Relaxed surfaces of Ba6Ca6MgC13O39 (R3)

Miller indices refer to the conventional cell with roughly a = 18.5 Å, c = 8.8 Å. A slab's termination, or an adsorbate's site, needn't be the most stable one. Unless it was free, the lattice is the bulk crystal's, which may come from another functional.

A (10-11) slab (12 Ba, 26 C, 12 Ca, 2 Mg and 78 O atoms), relaxed in r2SCAN with the first 57 atoms held:
130
Lattice="10.9537 0 0 -4.3394 10.0575 0 0 0 31.0099" pbc="T T F"
O 7.617 3.033 12.198
O 1.225 5.943 12.195
Ca 0.608 3.563 12.321
Ba -2.926 7.078 12.287
Ba 8.762 0.593 12.835
O 0.648 1.192 12.815
C 8.315 3.671 13.057
O 3.858 6.401 13.108
O 1.721 9.832 13.141
O 4.485 1.317 13.356
O 9.474 3.225 13.43
O 7.864 4.727 13.631
C 5.641 0.854 13.711
C 4.713 7.166 13.687
O 5.913 6.753 13.885
O 2.346 3.359 14.016
Ba 5.148 4.034 14.01
O 4.349 8.316 14.128
Ca 2.411 0.997 14.5
O 6.37 1.491 14.545
Ba 1.664 7.474 14.533
O -2.608 8.687 14.605
C 1.995 4.307 14.82
O 0.775 4.694 14.847
O -1.154 6.995 14.798
C -1.451 8.229 14.946
O -0.567 9.073 15.376
O 9.311 0.653 15.49
Ca -1.498 4.742 15.51
O 2.893 4.906 15.519
O 0.469 1.294 15.829
C 10.167 1.513 15.911
O 6.958 3.846 16.314
Ba 6.203 8.283 16.262
O 3.325 1.847 16.493
O 9.718 2.581 16.493
C 6.726 5.075 16.588
O 5.525 5.535 16.595
Ca 7.37 1.549 16.712
O 2.155 9.332 16.681
O 7.715 5.884 16.776
O 3.358 7.466 16.826
C 3.164 8.69 17.168
C 4.11 2.382 17.344
Mg 3.615 5.497 17.349
O -0.428 5.247 17.624
O 5.177 1.767 17.718
Ca -0.04 9.542 17.66
O 3.797 3.503 17.912
C 0.559 6.012 17.934
O -2.398 8.576 17.884
O 4.002 9.305 17.915
Ba 1.044 2.789 18.088
O 0.378 7.267 18.08
O 1.712 5.48 18.188
C -2.823 9.652 18.466
O -4.074 9.906 18.532
O 0.22 3.969 7.907
O 2.394 4.327 8.327
C 1.164 4.683 8.412
Ba 1.716 1.738 8.75
O -3.335 9.1 8.782
O 5.575 5.088 9.085
O 0.841 5.735 9.106
C -2.171 8.624 9.143
O 9.97 0.97 9.243
O 8.664 2.807 9.216
O -1.205 9.471 9.219
Ca -1.373 5.108 9.349
O -2.024 7.399 9.439
C 9.69 2.162 9.629
C 6.312 5.791 9.838
Mg 5.939 9.055 9.816
Ca 6.533 2.986 10.126
O 1.928 8.643 10.1
O 4.248 1.984 10.221
Ba 3.217 6.161 10.228
O 5.983 6.998 10.185
O -0.431 2.766 10.428
O 7.368 5.243 10.368
C 2.863 9.458 10.378
O 4.072 8.994 10.541
O 6.955 0.642 10.605
C 3.765 2.948 10.937
O 2.501 3.087 11.059
Ca 0.128 9.765 11.07
O 4.586 3.787 11.469
O -0.857 5.526 11.628
O 6.697 9.459 11.646
C 0.052 6.389 11.956
C 1.008 0.153 12.147
O -0.229 7.623 12.134
O -2.105 9.889 12.084
Ca -2.14 6.405 18.741
O 2.388 0.433 18.925
O 7.841 2.035 19.155
O 4.354 6.01 19.243
C 8.732 2.884 19.551
O 6.515 6.495 19.558
O 8.466 4.129 19.668
C 5.273 6.768 19.714
Ca 9.302 0.046 19.806
Ba 5.68 3.642 19.835
O 1.073 9.666 19.806
O 9.882 2.417 19.915
Ba 2.123 7.144 20.382
O 4.944 7.776 20.459
C 6.053 0.189 20.715
O 1.571 3.036 20.735
O -0.532 6.383 20.69
O -2.036 8.005 20.833
O 2.892 9.829 21.103
C -0.882 7.517 21.21
O 5.562 1.207 21.362
C 2.452 3.769 21.359
Ba 2.833 0.663 21.483
O 3.63 3.304 21.512
Ca 6.93 7.482 21.735
O 2.074 4.906 21.827
O 6.614 9.793 21.86
Ba -0.559 4.049 22.011
O -0.129 8.162 21.993
O 6.154 5.297 22.164
C 7.303 4.893 22.536
C -0.204 0.803 22.58
O 7.567 3.615 22.597
O 9.529 1.237 22.688
Ca 7.391 1.466 22.707
O 8.235 5.737 22.799
O 0.748 1.436 23.109

A (10-11) slab (12 Ba, 26 C, 12 Ca, 2 Mg and 78 O atoms), relaxed in r2SCAN with the first 64 atoms held:
130
Lattice="10.9537 0 0 -4.3394 10.0575 0 0 0 31.5036" pbc="T T F"
C 4.11 2.382 12.136
Mg 3.615 5.497 12.141
O -0.428 5.247 12.415
O 5.177 1.767 12.51
Ca -0.04 9.542 12.452
O 3.797 3.503 12.703
C 0.559 6.012 12.726
O -2.398 8.576 12.675
O 4.002 9.305 12.707
Ba 1.044 2.789 12.88
O 0.378 7.267 12.871
O 1.712 5.48 12.98
C -2.823 9.652 13.258
O -4.074 9.906 13.324
O 2.395 0.43 13.699
Ca -2.177 6.412 13.668
O 7.886 2.057 13.78
O 4.354 6.014 14.015
C 8.755 2.92 14.204
O 8.446 4.155 14.315
O 6.522 6.435 14.334
C 5.298 6.762 14.488
O -1.05 2.484 14.577
O 1.003 9.631 14.58
Ca 9.287 0.103 14.703
Ba 5.753 3.619 14.669
Ba 2.147 7.192 15.217
O 4.987 7.79 15.197
C 6.04 0.212 15.439
O 1.583 2.942 15.49
O -0.554 6.373 15.523
O -2.13 7.915 15.738
O 2.86 9.823 15.812
O 5.589 1.268 16.013
C 2.438 3.707 16.069
C -0.973 7.452 16.093
O 3.638 3.293 16.267
Ba 2.873 0.575 16.392
O -4.268 9.958 16.398
O 2.074 4.857 16.511
Ba -0.611 4.015 16.915
Ca 6.75 7.595 16.882
O -0.244 8.09 16.927
O 6.071 5.228 16.987
C -0.279 0.848 17.202
O 9.454 1.234 17.229
O 7.525 3.536 17.18
C 7.228 4.77 17.328
O 8.111 5.614 17.758
Ca 7.181 1.283 17.892
O 0.618 1.447 17.902
O 2.697 7.251 17.873
O 4.809 7.893 18.211
C 3.552 8.111 18.293
Ba 3.928 4.824 18.644
O 4.683 0.387 18.696
O -3.289 8.445 18.875
O 3.103 9.179 18.875
C 4.451 1.616 18.97
O 3.25 2.075 18.977
O -0.12 5.873 19.063
Ca 0.755 8.147 19.094
O 5.44 2.425 19.158
O 1.084 4.007 19.208
O 3.767 6.172 7.836
O 1.487 9.774 8.102
O 4.298 1.337 8.161
C 4.648 6.89 8.437
C 5.442 0.83 8.52
O 5.824 6.412 8.693
Ba 4.888 3.913 8.779
O 4.334 8.059 8.876
O 2.212 3.263 8.973
Ba 1.744 7.513 9.245
O 6.166 1.56 9.324
O -2.543 8.736 9.305
Ca 2.426 0.969 9.376
C 1.912 4.277 9.683
O 0.731 4.767 9.717
O -1.138 7.019 9.675
C -1.438 8.257 9.745
O 9.3 0.636 10.302
O -0.58 9.097 10.255
Ca -1.439 4.859 10.368
O 2.857 4.874 10.361
O 0.466 1.243 10.645
C 10.157 1.488 10.686
O 7.125 3.969 10.678
Ba 6.203 8.278 10.697
Ca 7.348 1.544 11.236
O 9.739 2.617 11.202
O 3.303 1.833 11.327
C 6.78 5.059 11.279
O 5.557 5.352 11.477
O 2.155 9.325 11.48
O 7.719 5.879 11.632
O 3.34 7.45 11.66
C 3.162 8.684 11.972
C 0.887 5.234 19.53
Mg 1.34 2.039 19.684
C -2.508 8.995 19.707
O 8.31 1.79 20.022
Ca -2.34 6.134 20.078
O -1.418 8.41 20.073
O 1.507 0.056 20.293
O 1.729 5.852 20.28
Ba 5.396 9.388 20.348
O 6.306 5.128 20.448
C 9.213 2.532 20.538
O -0.536 2.095 20.699
C 5.885 6.272 20.91
O 8.883 3.698 20.996
O 4.623 6.507 20.969
Ca 6.464 2.927 21.113
O 6.743 7.157 21.227
O 1.422 8.735 21.324
O 2.151 2.566 21.675
C 2.291 9.577 21.821
O 6.296 0.751 21.939
Ba 3.612 0.185 22.006
O 4.323 2.962 21.984
C 3.116 3.357 22.103
O -1.158 6.206 22.112
Ca 2.667 6.783 22.122
O 3.416 9.115 22.211
Ba 0.119 4.027 22.643
O 2.794 4.453 22.671
C -0.464 6.972 22.907
O 0.699 6.499 23.285
O -0.888 8.083 23.313

A (21-31) slab (18 Ba, 39 C, 18 Ca, 3 Mg and 117 O atoms), relaxed in r2SCAN with the first 92 atoms held:
195
Lattice="10.9537 0 0 2.0645 15.5021 0 0 0 31.5688" pbc="T T F"
O 9.009 2.644 12.155
C 6.335 6.159 12.455
O 6.88 2.159 12.648
Ba 9.488 5.31 12.558
Ca 4.947 3.561 12.678
C 1.701 4.304 12.721
O 2.155 0.23 12.835
Ca 10.914 1.231 12.828
O 12.451 14.402 12.825
C 8.131 2.043 12.884
O 10.41 13.568 13.047
O 4.002 1.433 13.112
O 1.003 3.333 13.172
O 2.86 4.579 13.233
O 6.685 5.18 13.22
O 11.297 7.529 13.209
O 6.413 13.026 13.313
C 3.164 0.577 13.563
O 1.832 10.734 13.556
C 11.567 13.81 13.564
O 8.556 1.254 13.82
Ba 8.267 15.11 13.778
O 8.137 9.024 13.869
Ba 10.092 10.973 14.153
Ba 3.729 13.252 14.22
C 6.777 12.361 14.35
O 3.103 7.448 14.484
Ba 5.383 9.052 14.603
C 2.141 10.375 14.743
O 11.864 13.414 14.743
O 5.423 15.496 14.692
O 7.977 12.471 14.795
C 8.449 8.241 14.851
O 5.922 11.64 14.982
O 0.378 1.181 15.141
O 4.987 3.565 15.099
O 8.824 4.119 15.087
O 10.709 5.319 15.157
O 7.664 7.299 15.203
O 3.29 10.653 15.246
C 3.552 6.662 15.412
Ca 11.709 7.453 15.539
O 9.517 8.483 15.529
O 12.226 9.785 15.503
C 9.981 4.373 15.612
Ca 6.75 5.176 15.632
O 4.809 6.537 15.61
Ba 2.147 3.463 15.69
C 5.298 2.662 15.963
Ca 8.777 1.788 16.139
O 2.697 6.076 16.169
O 9.779 15.126 16.231
C 0.559 0.785 16.341
O 6.522 2.445 16.252
O 7.589 14.878 16.537
O 4.354 2.047 16.599
O 10.4 3.597 16.554
Mg 3.615 0.107 16.727
O 9.929 11.813 16.727
O 1.712 0.926 16.912
O 4.958 13.698 16.935
O 10.525 0.325 17.027
O 2.84 12.996 17.006
C 8.79 14.779 16.985
O 6.734 9.376 17.079
Ca 11.52 13.655 17.093
C 4.06 12.892 17.379
Ba 7.213 12.043 17.483
O 4.605 8.892 17.573
Ca 2.672 10.293 17.602
C 10.38 11.036 17.645
O 8.111 5.632 17.749
O 10.834 6.962 17.76
Ca 8.639 7.964 17.753
C 5.856 8.775 17.808
O 6.071 4.798 17.971
O 1.728 8.166 18.037
O 9.681 10.066 18.096
O 4.411 11.913 18.145
O 9.022 14.261 18.133
O 2.074 4.257 18.238
O 11.538 11.312 18.158
O 8.446 1.965 18.481
C 7.228 5.04 18.489
C 11.843 7.309 18.487
Ba 3.928 6.34 18.702
O 6.281 7.987 18.744
O 3.797 0.255 18.793
Ba 5.753 2.203 19.078
Ba 10.343 4.483 19.145
C 2.438 3.591 19.275
O 11.782 14.181 19.408
O 8.659 9.446 7.779
O 3.879 7.335 7.943
O 8.646 5.972 8.295
O 1.745 6.704 8.256
O 4.12 3.797 8.653
C 2.963 6.87 8.661
C 7.833 9.6 8.727
Ba 10.449 7.993 8.8
O 7.051 10.576 8.835
O 10.355 2.281 9.002
Ba 1.456 4.207 9.231
Ba 5.985 6.535 9.274
C 8.972 5.44 9.4
O 5.341 0.783 9.674
Ba 7.653 2.304 9.699
O 7.818 8.642 9.688
C 10.687 1.483 9.935
C 4.397 3.556 9.853
O 10.184 5.545 9.861
O 3.241 6.464 9.893
O 8.098 4.842 10.138
O 2.167 12.916 10.219
O 4.096 14.096 10.205
O 9.309 12.452 10.33
O 9.867 0.583 10.367
O 5.538 3.875 10.379
O 4.417 10.12 10.425
O 0.875 1.625 10.549
C 7.881 15.478 10.547
Ba 6.408 12.199 10.615
Ca 3.057 0.671 10.676
O 3.516 3.007 10.662
C 3.327 13.212 10.7
O 9.151 15.368 10.739
Ca 11.086 13.95 10.752
C 9.617 11.493 11.1
O 12.058 8.439 11.312
Ca 2.202 10.655 11.29
O 7.055 14.816 11.293
O 10.856 11.235 11.374
C 4.779 9.625 11.527
O 9.872 8.098 11.595
Mg 7.914 8.898 11.678
O 8.683 10.819 11.712
O 3.731 12.5 11.722
O 1.241 5.071 11.809
O 7.234 6.97 12.03
C 11.069 8.051 12.049
O 6 9.723 11.973
O 5.117 6.263 12.097
Ca 2.862 6.925 12.082
O 3.889 9.083 12.307
Ba 1.036 0.264 19.477
C 8.794 1.589 19.64
O 1.098 6.705 19.612
O 3.651 3.688 19.729
O 7.504 4.642 19.686
C 6.188 14.976 19.767
O 1.574 2.916 19.944
O 9.941 1.917 20.133
O 8.992 8.004 20.127
O 2.655 10.29 20.068
O 6.535 10.983 20.15
O 5.397 14.074 20.211
O 8.447 12.139 20.273
C 12.219 13.372 20.346
Ca 9.519 14.173 20.296
O 7.983 0.936 20.411
Ca 4.376 11.884 20.405
O 7.303 15.194 20.397
O 2.52 13.213 20.484
Ba 10.811 10.208 20.605
C 7.71 11.174 20.689
Ca 6.517 8.622 20.955
C 3.035 9.493 21.025
O 5.373 6.585 21.146
O 11.343 12.817 21.098
C 9.203 7.593 21.336
O 4.265 9.535 21.386
O 3.242 6.097 21.649
Mg 1.311 6.949 21.552
O 2.142 8.768 21.597
O 8.116 10.348 21.571
O 2.331 0.866 21.929
O 9.504 4.315 21.925
Ca 7.241 5.019 21.939
C 4.505 5.959 21.876
O 10.372 7.716 21.853
O 8.193 7.146 22.006
O 11.592 5.131 22.095
Ca 9.425 1.7 22.394
O 5.088 2.005 22.353
Ba 2.777 3.432 22.364
C 10.696 4.258 22.413
Ca 6.352 15.322 22.519
O 0.293 0.214 22.584
O 7.22 2.659 22.623
C 1.556 0.07 22.669
C 6.322 1.733 22.668
O 4.935 5.123 22.744
O 6.616 0.527 22.991
O 11.029 3.254 23.138
O 4.235 14.712 23.38

A (12-32) slab (18 Ba, 39 C, 18 Ca, 3 Mg and 117 O atoms), relaxed in r2SCAN with the first 74 atoms held:
195
Lattice="12.0375 0 0 -4.1402 19.8153 0 0 0 27.3434" pbc="T T F"
O 5.825 9.204 11.605
Ca 1.932 17.28 11.564
O 11.557 1.336 11.65
Ba -0.709 4.097 11.807
O 7.358 12 11.771
O 1.675 19.708 11.907
O 1.881 5.111 12.031
C 0.664 1.168 12.232
O 2.065 13.284 12.317
C 2.981 14.187 12.314
O -1.871 15.386 12.31
O -1.273 7.054 12.432
C 6.078 8.21 12.387
Ba 4.31 11.288 12.535
O 1.063 -0.002 12.55
O 1.352 2.202 12.571
O 5.21 7.297 12.605
O 0.261 15.964 12.564
Ca -1.857 17.807 12.662
O 7.468 2.481 12.773
C -0.689 15.131 12.752
O 7.269 8.121 12.889
O 3.955 14.138 13.143
Ba 7.159 5.264 13.162
O 9.388 10.33 13.182
O 1.641 10.544 13.204
Ba 6.184 19.107 13.207
Mg 0.56 12.287 13.298
C 8.577 2.431 13.42
O 6.052 16.326 13.397
O 9.338 3.464 13.47
O -0.499 14.069 13.467
Ca 3.139 6.692 13.627
O 8.112 17.165 13.629
C 1.917 9.381 13.679
Ba 8.922 13.181 13.727
O 4.096 2.451 13.768
O 4.348 4.659 13.752
O 1.018 8.473 13.758
O 2.579 17.336 13.844
C 7.251 16.257 13.885
O 3.136 9.1 13.999
O 8.891 1.37 14.074
C -1.77 10.323 14.107
C 4.695 3.511 14.199
O -1.006 11.35 14.295
O -0.576 19.326 14.272
O -0.358 4.721 14.423
Ba 6.199 0.628 14.517
O 6.038 12.459 14.507
Ca 2.157 1.388 14.733
Ca -0.676 7.142 14.742
O 5.847 10.242 14.725
O 7.517 15.292 14.689
C 3.496 17.45 14.727
C 0.832 4.658 14.905
O 8.981 6.651 14.911
O -1.697 9.33 14.923
C 6.513 11.339 14.9
O -0.999 17.245 14.903
O 4.131 18.555 14.891
O 5.689 3.39 15.006
O 11.844 0.75 15.111
O 1.477 5.77 15.073
Ca 7.95 8.826 15.069
Ca 5.189 14.608 15.109
C -0.327 18.335 15.068
O 1.399 12.698 15.156
O 1.339 3.546 15.277
Ba 1.17 15.459 15.313
O 7.694 11.254 15.412
O 3.76 16.473 15.537
C 2.542 12.53 15.738
O 8.083 4.83 15.823
O 5.675 9.154 7.841
O -0.364 17.454 8.319
C 6.707 9.302 8.551
O 0.386 1.429 8.787
O 7.273 10.402 8.83
O 2.495 2.157 8.903
O 8.038 3.851 8.889
C -0.092 16.429 9.006
Ba -1.766 19.383 9.049
O -0.938 15.434 9.092
C 1.245 2.328 9.181
C 9.266 3.662 9.249
O 7.193 8.206 9.177
O 1.401 10.928 9.186
O 10.078 4.628 9.282
Ca 8.236 6.23 9.396
O 1.03 16.303 9.639
O 9.597 2.466 9.686
Ba 4.412 7.808 9.676
Mg 10.815 0.869 9.847
Ba 1.035 13.599 9.758
O 7.507 18.779 9.762
O 0.918 3.293 9.932
O 4.155 5.094 9.932
C 2.482 10.928 9.882
O 3.276 18.753 9.873
O 7.095 16.576 10.018
O 3.143 12 10.093
C 7.848 17.605 10.119
Ba 6.992 1.742 10.175
Ca -2.837 15.026 10.236
O 6.241 5.732 10.414
O -1.849 10.796 10.391
C 5.294 4.861 10.464
O 0.659 6.224 10.504
O 2.859 9.823 10.466
O -1.802 13.028 10.609
O -2.969 17.417 10.567
O 9.665 7.836 10.656
C 4.257 18.752 10.656
O 4.206 0.976 10.784
Ba 0.242 9.008 10.808
Ca 8.131 9.829 10.842
C -1.332 11.859 10.842
O 5.038 19.795 10.774
Ca 3.066 3.281 11.025
O 5.622 13.204 11.019
O 5.471 3.755 11.111
C 1.621 6.177 11.308
Ca 5.389 15.541 11.266
O -0.19 18.65 11.347
O 2.988 15.091 11.397
C 0.501 19.747 11.363
O 2.371 7.221 11.518
O -0.222 11.775 11.532
C 6.812 13.106 11.451
O 4.462 17.75 11.467
O 9.072 5.905 11.573
C 9.832 6.953 11.574
O 7.478 14.229 11.654
C 8.981 5.745 15.813
O 4.251 6.855 15.947
C -4.071 19.593 15.905
Ba 10.366 2.842 15.98
O 3.263 13.575 15.988
O 0.568 18.425 15.987
Ca 4.112 9.327 16.077
O 7.152 18.645 16.123
O 6.38 7.428 16.225
O 2.896 11.404 16.24
O -2.662 13.789 16.332
C 5.417 6.618 16.408
Ba -3.016 16.466 16.482
O -2.879 19.547 16.464
Ba 0.1 10.609 16.578
Mg 6.555 3.774 16.684
O 9.944 5.698 16.673
O 3.387 1.916 16.822
O 0.093 7.871 16.895
O 7.904 2.359 17.047
C -1.518 13.793 16.964
O -0.837 14.871 16.982
Ca 5.074 18.038 17.002
O 6.995 0.325 17.143
Ba 2.954 4.718 17.124
O 2.135 8.716 17.108
C 8.039 1.082 17.225
O 5.602 5.573 17.193
O 6.022 13.92 17.288
O 6.346 16.122 17.263
O 9.188 0.582 17.406
C 1.314 7.799 17.382
O 8.526 9.001 17.426
O -1.164 12.724 17.576
C 4.334 1.825 17.721
C 6.688 14.968 17.721
O 5.154 2.775 17.876
Ba 8.214 12.008 17.96
O 1.62 16.338 18.045
Ca 1.525 18.641 18.013
Ca 4.096 13.153 18.084
O -0.045 1.969 18.16
O 1.567 6.809 18.162
O 5.157 9.237 18.197
Ca 1.932 0.875 18.278
O -0.129 4.186 18.339
Ca -0.754 6.323 18.335
C 9.524 8.951 18.264
O -1.772 9.952 18.436
C 2.844 16.275 18.441
O 4.297 0.772 18.491
C 0.491 3.084 18.518
O 7.689 14.811 18.475
O 5.359 11.418 18.645
O 3.474 17.422 18.562
O 3.42 15.175 18.699
Ba 7.016 7.473 18.827
C 5.731 10.204 18.842
O 1.699 3.063 18.99
O 9.667 7.843 18.951
O 6.719 9.951 19.616

A (40-41) slab (18 Ba, 39 C, 18 Ca, 3 Mg and 117 O atoms), relaxed in r2SCAN with the first 79 atoms held:
195
Lattice="15.639 0 0 4.9275 14.8424 0 0 0 28.2869" pbc="T T F"
Ba 3.43 5.136 11.965
O 10.757 8.156 11.986
C 6.354 3.709 12.202
O 13.681 9.732 12.184
O 7.309 11.998 12.182
O 7.392 2.975 12.317
O 3.311 7.882 12.297
O 19.423 12.478 12.251
C 12.3 1.088 12.459
Ca 9.618 2.243 12.514
O 9.277 9.717 12.601
O 10.391 4.494 12.728
Mg 19.983 14.421 12.738
O 13.035 0.07 12.776
Ca 10.01 11.981 12.808
O 6.334 13.915 12.78
C 7.251 13.029 12.94
O 16.415 6.293 12.997
O 12.244 11.218 13
O 12.354 2.164 13.143
O 15.528 1.519 13.219
O 5.974 4.452 13.182
C 13.204 10.391 13.187
O 8.952 6.084 13.362
Ba 16.204 9.123 13.438
C 3.626 7.823 13.534
O 16.073 11.962 13.475
O 11.145 13.972 13.477
O 14.993 3.637 13.64
C 9.986 5.37 13.593
O 5.456 1.224 13.69
O 12.972 7.187 13.733
O 6.401 9.173 13.735
Ca 12.708 4.391 13.808
O 8.176 13.224 13.82
C 15.468 2.505 14.041
Ca 6.705 6.627 13.958
O 4.326 6.832 13.991
C 6.167 0.236 14.115
Ba 2.749 1.206 14.112
O 2.619 4.025 14.302
O 13.756 10.271 14.342
O 3.199 8.695 14.374
Ba 13.763 13.282 14.431
O 10.081 0.878 14.514
Ba 4.509 11.065 14.527
C 16.685 12.041 14.602
O 10.701 5.546 14.653
Ba 10.477 8.375 14.732
O 19.813 13.888 14.741
C 7.121 9.383 14.792
O 8.985 2.756 14.939
C 13.341 7.008 14.942
O 17.512 11.122 14.949
Ca 6.605 2.958 15.014
Ca 16.221 5.162 15.09
O 10.001 11.214 15.105
O 6.893 0.421 15.173
O 15.95 2.406 15.223
O 13.927 5.914 15.284
O 7.815 8.404 15.251
C 9.689 1.758 15.372
C 3.329 4.239 15.351
O 7.078 10.508 15.397
O 16.417 13.002 15.411
Ba 12.696 0.537 15.567
O 4.383 3.557 15.589
O 7.307 5.133 15.786
O 16.574 7.399 15.785
C 4.908 13.952 15.805
O 12.576 3.283 15.9
O 13.049 7.878 15.854
O 5.946 13.218 15.92
C 10.854 11.331 16.061
Ca 8.172 12.485 16.117
O 2.903 5.118 16.203
Mg 13.609 9.822 16.34
O 8.945 14.737 16.331
O 11.589 10.313 16.378
O 2.223 5.615 8.043
O 9.353 2.134 8.368
O 20.003 14.151 8.747
C 3.195 5.781 8.825
O 4.173 4.95 8.962
O 7.794 3.617 9.073
O 14.906 8.907 9.088
C 8.905 2.96 9.209
Ca 16.425 7.091 9.217
O 13.448 0.707 9.447
Ca 11.518 1.968 9.405
Mg 6.062 4.557 9.357
O 8.671 11.713 9.411
O 6.724 6.376 9.509
C 14.547 0.026 9.623
O 3.159 6.834 9.631
C 15.712 9.699 9.687
O 1.746 1.719 9.779
O 12.715 3.811 9.8
Ba 6.852 13.784 9.908
O 11.922 5.903 10.046
O 5.856 8.377 10.045
O 16.926 9.255 9.951
O 15.361 10.876 10.055
C 9.63 12.091 10.135
O 12.659 13.724 10.185
O 9.643 3.211 10.274
Ca 3.616 8.987 10.317
C 6.391 7.264 10.389
O 10.677 11.369 10.408
O 18.916 11.392 10.359
C 12.619 4.91 10.459
Ba 9.247 5.887 10.633
Ca 12.997 11.404 10.575
O 8.956 8.573 10.727
O 15.136 0.147 10.803
C 2.431 1.83 10.845
O 9.551 13.251 10.761
Ba 15.193 2.927 10.918
O 16.409 5.436 10.924
Ba 5.909 0.717 11.022
O 3.312 0.924 11.144
O 5.644 3.683 11.103
Ba 16.868 12.977 11.134
C 13.466 14.055 11.128
O 15.259 7.27 11.367
C 3.974 11.503 11.422
O 11.428 0.97 11.5
Ca 12.96 7.498 11.544
O 8.516 0.383 11.639
O 13.289 5.042 11.562
O 6.676 7.044 11.622
Ca 7.062 9.768 11.601
O 14.254 13.141 11.6
O 2.217 2.782 11.69
C 9.683 8.83 11.737
O 4.807 10.561 11.716
C 16.008 6.305 11.797
O 15.623 9.361 16.198
Ca 3.586 7.409 16.357
C 16.571 8.516 16.439
O 10.053 1.695 16.595
O 5.762 6.53 16.585
O 14.088 11.759 16.729
O 10.91 12.414 16.743
C 6.829 5.821 16.792
O 20.186 14.696 16.79
O 2.528 1.422 16.983
O 4.841 9.269 16.99
O 13.475 13.873 17.044
C 12.969 3.28 17.141
Ba 9.938 4.659 17.116
O 9.785 7.45 17.104
C 3.587 0.734 17.23
O 17.541 8.799 17.206
O 3.967 11.321 17.218
O 6.534 2.357 17.277
O 15.733 4.52 17.279
Ca 11.26 14.742 17.331
Ca 15.961 2.16 17.474
O 13.705 2.303 17.531
C 13.996 12.774 17.514
C 4.736 10.365 17.659
Ba 16.827 11.376 17.847
O 16.971 14.194 17.815
O 12.566 4.203 17.922
O 7.434 5.844 17.901
Ba 7.446 8.7 17.979
O 8.611 11.108 18
Ba 13.911 6.545 18.197
O 4.287 0.915 18.277
C 16.504 4.738 18.341
C 10.345 7.495 18.287
O 13.384 9.249 18.274
Ba 4.232 3.577 18.359
C 7.013 2.264 18.514
O 7.385 12.903 18.458
Ca 5.055 12.964 18.478
Ca 9.965 0.293 18.568
O 11.22 6.621 18.581
O 7.78 1.242 18.748
O 1.572 3.72 18.732
O 5.431 10.574 18.708
O 14.474 12.778 18.687
C 8.356 12.117 18.826
O 16.486 5.849 18.908
C 17.517 14.305 19.02
O 9.937 8.392 19.111
O 15.365 9.707 19.22
Ba 11.189 10.654 19.235
O 18.63 13.686 19.228
C 14.108 9.72 19.323
O 6.643 3.082 19.385
O 9.077 12.3 19.832
O 11.934 0.106 19.888
O 13.451 10.119 20.326
